Relaxed structures from a DFT study of CHC(CF3)O adsorbed on Rh(111)

They can include metastable forms and reference structures, such as a clean host or a free molecule. Learned potentials proposed many of the starting structures, and made any amorphous part.

A slab (C3F3HORh64), relaxed in rev-vdW-DF2 with the first 32 atoms held:
72
Lattice="10.7803 0 0 -5.3901 9.336 0 0 0 25" pbc="T T F"
Rh 0 1.556 6
Rh 2.695 1.556 6
Rh 5.39 1.556 6
Rh 8.085 1.556 6
Rh -1.347 3.89 6
Rh 1.347 3.89 6
Rh 4.043 3.89 6
Rh 6.738 3.89 6
Rh -2.695 6.224 6
Rh 0 6.224 6
Rh 2.695 6.224 6
Rh 5.39 6.224 6
Rh -4.043 8.558 6
Rh -1.348 8.558 6
Rh 1.348 8.558 6
Rh 4.043 8.558 6
Rh 1.347 0.778 8.2
Rh 4.043 0.778 8.2
Rh 6.738 0.778 8.2
Rh 9.433 0.778 8.2
Rh 0 3.112 8.2
Rh 2.695 3.112 8.2
Rh 5.39 3.112 8.2
Rh 8.085 3.112 8.2
Rh -1.347 5.446 8.2
Rh 1.347 5.446 8.2
Rh 4.043 5.446 8.2
Rh 6.738 5.446 8.2
Rh -2.695 7.78 8.2
Rh 0 7.78 8.2
Rh 2.695 7.78 8.2
Rh 5.39 7.78 8.2
Rh 8.079 0.003 10.357
Rh 10.776 0.002 10.363
Rh 1.337 2.341 10.367
Rh 4.032 2.338 10.363
Rh 6.731 2.343 10.363
Rh -1.355 2.357 10.388
Rh -2.698 4.676 10.376
Rh -0.018 4.673 10.382
Rh 2.68 4.673 10.364
Rh 5.387 4.672 10.364
Rh -4.037 6.994 10.382
Rh -1.347 6.995 10.357
Rh 1.339 7.005 10.36
Rh 4.037 7.005 10.368
Rh -2.696 9.333 10.367
Rh -0.014 9.333 10.37
Rh -0.006 1.549 12.527
Rh 8.07 1.547 12.519
Rh 2.685 1.565 12.528
Rh 5.377 1.56 12.525
Rh 1.351 3.893 12.536
Rh 4.024 3.893 12.525
Rh 6.691 3.882 12.524
Rh 2.675 6.231 12.537
Rh 5.365 6.23 12.532
Rh -4.074 8.577 12.529
Rh -1.361 8.587 12.544
Rh 1.349 8.569 12.521
Rh 4.028 8.563 12.527
Rh -1.358 3.867 12.592
Rh 0.022 6.236 12.613
Rh -2.735 6.253 12.642
C -1.264 6.632 14.107
O -1.737 4.279 14.551
C -2.028 5.551 14.685
H -1.244 7.571 14.696
F 6.691 5.063 15.787
C -2.97 5.818 15.868
F -3.348 7.117 15.935
F -2.352 5.512 17.033

A slab (C3F3HORh64), relaxed in rev-vdW-DF2 with the first 32 atoms held:
72
Lattice="10.7803 0 0 -5.3901 9.336 0 0 0 25" pbc="T T F"
Rh 0 1.556 6
Rh 2.695 1.556 6
Rh 5.39 1.556 6
Rh 8.085 1.556 6
Rh -1.347 3.89 6
Rh 1.347 3.89 6
Rh 4.043 3.89 6
Rh 6.738 3.89 6
Rh -2.695 6.224 6
Rh 0 6.224 6
Rh 2.695 6.224 6
Rh 5.39 6.224 6
Rh -4.043 8.558 6
Rh -1.348 8.558 6
Rh 1.348 8.558 6
Rh 4.043 8.558 6
Rh 1.347 0.778 8.2
Rh 4.043 0.778 8.2
Rh 6.738 0.778 8.2
Rh 9.433 0.778 8.2
Rh 0 3.112 8.2
Rh 2.695 3.112 8.2
Rh 5.39 3.112 8.2
Rh 8.085 3.112 8.2
Rh -1.347 5.446 8.2
Rh 1.347 5.446 8.2
Rh 4.043 5.446 8.2
Rh 6.738 5.446 8.2
Rh -2.695 7.78 8.2
Rh 0 7.78 8.2
Rh 2.695 7.78 8.2
Rh 5.39 7.78 8.2
Rh 0 0.012 10.361
Rh 2.695 0.006 10.373
Rh 5.387 0.001 10.364
Rh 8.081 0.006 10.364
Rh -1.35 2.35 10.383
Rh 1.341 2.344 10.369
Rh 4.036 2.341 10.363
Rh 6.736 2.34 10.362
Rh -2.689 4.667 10.38
Rh -0.003 4.673 10.382
Rh 2.684 4.67 10.365
Rh 5.387 4.672 10.366
Rh -4.037 7.005 10.361
Rh -1.348 6.999 10.369
Rh 1.339 7.001 10.368
Rh 4.033 7.003 10.365
Rh 0.005 1.549 12.523
Rh 8.074 1.547 12.524
Rh 2.689 1.573 12.533
Rh 5.382 1.559 12.528
Rh 4.049 3.893 12.531
Rh 6.712 3.895 12.524
Rh -2.711 6.246 12.526
Rh 5.393 6.239 12.527
Rh 2.73 6.251 12.514
Rh -4.045 8.566 12.53
Rh -1.341 8.556 12.531
Rh 1.344 8.577 12.531
Rh 4.049 8.57 12.527
Rh -1.387 3.88 12.601
Rh 1.356 3.901 12.617
Rh 0.005 6.234 12.614
C 0.832 5.157 14.2
O -1.218 3.992 14.659
H 1.65 5.633 14.766
C -0.173 4.598 15.043
C 0.005 4.709 16.572
F 0.216 5.999 16.928
F 1.091 3.994 16.957
F -1.061 4.255 17.243

A slab (C3F3HORh64), relaxed in rev-vdW-DF2 with the first 32 atoms held:
72
Lattice="10.7803 0 0 -5.3901 9.336 0 0 0 25" pbc="T T F"
Rh 0 1.556 6
Rh 2.695 1.556 6
Rh 5.39 1.556 6
Rh 8.085 1.556 6
Rh -1.347 3.89 6
Rh 1.347 3.89 6
Rh 4.043 3.89 6
Rh 6.738 3.89 6
Rh -2.695 6.224 6
Rh 0 6.224 6
Rh 2.695 6.224 6
Rh 5.39 6.224 6
Rh -4.043 8.558 6
Rh -1.348 8.558 6
Rh 1.348 8.558 6
Rh 4.043 8.558 6
Rh 1.347 0.778 8.2
Rh 4.043 0.778 8.2
Rh 6.738 0.778 8.2
Rh 9.433 0.778 8.2
Rh 0 3.112 8.2
Rh 2.695 3.112 8.2
Rh 5.39 3.112 8.2
Rh 8.085 3.112 8.2
Rh -1.347 5.446 8.2
Rh 1.347 5.446 8.2
Rh 4.043 5.446 8.2
Rh 6.738 5.446 8.2
Rh -2.695 7.78 8.2
Rh 0 7.78 8.2
Rh 2.695 7.78 8.2
Rh 5.39 7.78 8.2
Rh 5.375 0.003 10.361
Rh 8.086 0 10.364
Rh 1.341 2.334 10.365
Rh 4.032 2.34 10.37
Rh 6.728 2.346 10.361
Rh 9.425 2.34 10.366
Rh -2.703 4.684 10.38
Rh -0.008 4.673 10.362
Rh 2.692 4.674 10.365
Rh 5.388 4.676 10.371
Rh -1.365 7.001 10.38
Rh 1.339 7.006 10.366
Rh 4.043 7.003 10.366
Rh 6.729 7.007 10.381
Rh -2.704 9.333 10.373
Rh 5.389 9.335 10.366
Rh -0.014 1.574 12.53
Rh 2.678 1.555 12.532
Rh 5.379 1.563 12.53
Rh 8.063 1.569 12.528
Rh -1.347 3.879 12.525
Rh 1.345 3.892 12.527
Rh 4.036 3.907 12.532
Rh 6.722 3.886 12.524
Rh 0.01 6.23 12.525
Rh 2.673 6.228 12.53
Rh -1.35 8.575 12.523
Rh 1.326 8.571 12.527
Rh 3.988 8.59 12.517
Rh -2.67 6.21 12.607
Rh 5.37 6.24 12.607
Rh -4.066 8.57 12.609
C 5.866 7.498 14.198
O -2.864 6.336 14.656
H 5.045 7.974 14.759
C -3.907 6.95 15.041
C 6.717 7.024 16.575
F 6.03 8.127 16.949
F 6.025 5.94 17.006
F -2.875 7.039 17.196

A slab (C3F3HORh64), relaxed in rev-vdW-DF2 with the first 32 atoms held:
72
Lattice="10.7803 0 0 -5.3901 9.336 0 0 0 25" pbc="T T F"
Rh 0 1.556 6
Rh 2.695 1.556 6
Rh 5.39 1.556 6
Rh 8.085 1.556 6
Rh -1.347 3.89 6
Rh 1.347 3.89 6
Rh 4.043 3.89 6
Rh 6.738 3.89 6
Rh -2.695 6.224 6
Rh 0 6.224 6
Rh 2.695 6.224 6
Rh 5.39 6.224 6
Rh -4.043 8.558 6
Rh -1.348 8.558 6
Rh 1.348 8.558 6
Rh 4.043 8.558 6
Rh 1.347 0.778 8.2
Rh 4.043 0.778 8.2
Rh 6.738 0.778 8.2
Rh 9.433 0.778 8.2
Rh 0 3.112 8.2
Rh 2.695 3.112 8.2
Rh 5.39 3.112 8.2
Rh 8.085 3.112 8.2
Rh -1.347 5.446 8.2
Rh 1.347 5.446 8.2
Rh 4.043 5.446 8.2
Rh 6.738 5.446 8.2
Rh -2.695 7.78 8.2
Rh 0 7.78 8.2
Rh 2.695 7.78 8.2
Rh 5.39 7.78 8.2
Rh 2.687 0.004 10.366
Rh 5.391 0.001 10.366
Rh 8.077 0.005 10.381
Rh 1.333 2.337 10.361
Rh 4.043 2.333 10.364
Rh 6.737 2.333 10.366
Rh 9.424 2.332 10.372
Rh -0.011 4.674 10.369
Rh 2.685 4.679 10.361
Rh 5.383 4.673 10.366
Rh 8.079 4.668 10.365
Rh -1.351 7.007 10.365
Rh 1.345 7.011 10.372
Rh 4.035 7.018 10.38
Rh 6.729 7.007 10.362
Rh 5.373 9.334 10.38
Rh -0.004 1.572 12.524
Rh 2.673 1.568 12.528
Rh 5.336 1.587 12.517
Rh -1.365 3.888 12.531
Rh 1.336 3.896 12.53
Rh 4.021 3.902 12.527
Rh 6.724 3.907 12.53
Rh -2.698 6.226 12.527
Rh -0.007 6.239 12.532
Rh 2.679 6.218 12.523
Rh 5.39 6.212 12.525
Rh -4.033 8.563 12.525
Rh -1.37 8.561 12.53
Rh 8.062 1.566 12.608
Rh 4.067 8.543 12.606
Rh 1.326 8.572 12.607
C 7.216 0.504 14.199
O 3.861 8.65 14.652
H 6.394 0.978 14.758
C 2.807 9.247 15.04
C 2.657 9.257 16.576
F 7 0.671 16.981
F 2.464 7.996 17.026
F 9.161 0.409 17.158

A slab (C3F3HORh64), relaxed in rev-vdW-DF2 with the first 32 atoms held:
72
Lattice="10.7803 0 0 -5.3901 9.336 0 0 0 25" pbc="T T F"
Rh 0 1.556 6
Rh 2.695 1.556 6
Rh 5.39 1.556 6
Rh 8.085 1.556 6
Rh -1.347 3.89 6
Rh 1.347 3.89 6
Rh 4.043 3.89 6
Rh 6.738 3.89 6
Rh -2.695 6.224 6
Rh 0 6.224 6
Rh 2.695 6.224 6
Rh 5.39 6.224 6
Rh -4.043 8.558 6
Rh -1.348 8.558 6
Rh 1.348 8.558 6
Rh 4.043 8.558 6
Rh 1.347 0.778 8.2
Rh 4.043 0.778 8.2
Rh 6.738 0.778 8.2
Rh 9.433 0.778 8.2
Rh 0 3.112 8.2
Rh 2.695 3.112 8.2
Rh 5.39 3.112 8.2
Rh 8.085 3.112 8.2
Rh -1.347 5.446 8.2
Rh 1.347 5.446 8.2
Rh 4.043 5.446 8.2
Rh 6.738 5.446 8.2
Rh -2.695 7.78 8.2
Rh 0 7.78 8.2
Rh 2.695 7.78 8.2
Rh 5.39 7.78 8.2
Rh 0.015 0 10.384
Rh 2.699 0.003 10.365
Rh 5.378 0.001 10.363
Rh 8.082 0.007 10.366
Rh -1.346 2.337 10.362
Rh 1.354 2.333 10.379
Rh 4.034 2.335 10.363
Rh 6.717 2.336 10.379
Rh -2.702 4.686 10.363
Rh -0.004 4.672 10.369
Rh 2.691 4.67 10.362
Rh 5.383 4.677 10.365
Rh -4.044 7.032 10.394
Rh -1.353 7.006 10.36
Rh 1.34 7.008 10.362
Rh 4.041 7.011 10.364
Rh -0.041 1.589 12.525
Rh 8.069 1.575 12.526
Rh -1.362 3.908 12.528
Rh 1.338 3.91 12.532
Rh 4.031 3.921 12.529
Rh 6.735 3.906 12.528
Rh -2.691 6.233 12.527
Rh -0.008 6.241 12.533
Rh 2.689 6.229 12.525
Rh 5.38 6.224 12.527
Rh 1.368 8.556 12.53
Rh 4.015 8.568 12.528
Rh 2.666 1.592 12.639
Rh 5.404 1.579 12.55
Rh -1.309 8.548 12.601
Rh -4.08 8.567 12.602
C 3.809 0.539 14.083
O -3.845 9.085 14.555
C 2.486 0.666 14.659
H 4.631 0.998 14.674
C 2.251 1.613 15.843
F 1.028 2.186 15.785
F 3.173 2.604 15.89
F 2.329 0.929 17.008
